Relaxed structures: In0.0625Al0.3125Ga0.625N/GaN on GaN(0001)

Each layer is strained to the substrate's lattice, and an alloy is one quasirandom cell.

A superlattice of the two layers (Al8Ga38In2N48), relaxed in r2SCAN:
96
Lattice="6.364 0 0 -3.182 5.5114 0 0 0 31.0178" pbc="T T T"
N 0.092 1.899 0.608
N 3.081 1.896 0.617
N 1.585 4.483 0.607
N -1.592 4.594 0.678
Ga 1.583 0.93 1.315
In 4.771 0.92 1.331
Ga 0.007 3.672 1.327
Ga 3.168 3.677 1.317
N 1.551 0.905 3.292
N 0.004 3.672 3.316
N 3.173 3.715 3.296
N 4.807 0.898 3.447
Al 0.007 1.843 3.931
Ga 3.168 1.843 3.935
Al -1.592 4.594 3.874
Al 1.588 4.584 3.935
N -0.026 1.821 5.816
N -1.589 4.594 5.763
N 1.589 4.624 5.824
N 3.21 1.818 5.878
Al 4.784 0.915 6.444
Ga -0.007 3.674 6.442
Ga 3.19 3.684 6.444
Ga 1.583 0.908 6.453
N 1.554 0.925 8.397
N 4.811 0.937 8.36
N -0.01 3.639 8.387
N 3.193 3.682 8.38
Al 0.008 1.843 8.985
Ga 3.173 1.84 8.988
Ga -1.587 4.592 9.036
Ga 1.587 4.582 8.989
N 0.09 1.893 10.861
N 3.087 1.89 10.927
N 1.586 4.486 10.921
N -1.589 4.591 10.997
Ga 1.578 0.931 11.611
In 4.782 0.923 11.641
Ga 0.008 3.659 11.62
Ga 3.171 3.673 11.62
N 1.549 0.901 13.586
N 0.003 3.666 13.61
N 3.177 3.713 13.592
N 4.811 0.896 13.756
Al 0.013 1.843 14.23
Ga 3.165 1.843 14.225
Al -1.59 4.59 14.175
Al 1.59 4.575 14.225
N 0.015 1.84 16.111
N -1.587 4.59 16.074
N 1.594 4.576 16.107
N 3.177 1.838 16.161
Ga 4.784 0.91 16.743
Ga 1.589 0.906 16.765
Ga -0.001 3.674 16.754
Ga 3.19 3.68 16.762
N 1.592 0.912 18.712
N 4.779 0.915 18.699
N 0 3.674 18.705
N 3.188 3.677 18.71
Ga 0.001 1.835 19.34
Ga 3.187 1.834 19.333
Ga 1.593 4.592 19.34
Ga -1.587 4.59 19.352
N 0.002 1.837 21.292
N 3.185 1.837 21.288
N -1.588 4.592 21.301
N 1.592 4.593 21.292
Ga 1.593 0.921 21.928
Ga 4.775 0.919 21.928
Ga 0.004 3.673 21.932
Ga 3.182 3.673 21.929
N 1.592 0.922 23.881
N 4.773 0.92 23.881
N 0.003 3.674 23.883
N 3.181 3.674 23.881
Ga -0.001 1.837 24.521
Ga 3.184 1.838 24.521
Ga -1.591 4.594 24.51
Ga 1.592 4.596 24.521
N -0.003 1.838 26.475
N 3.183 1.838 26.476
N -1.593 4.596 26.46
N 1.591 4.598 26.476
Ga 1.59 0.916 27.105
Ga 4.772 0.921 27.126
Ga -0.006 3.679 27.102
Ga 3.186 3.679 27.104
N 1.589 0.912 29.055
N 4.769 0.922 29.09
N -0.012 3.683 29.05
N 3.188 3.682 29.055
Ga 0.013 1.852 29.69
Ga 3.162 1.85 29.695
Ga -1.593 4.595 29.72
Ga 1.587 4.576 29.689
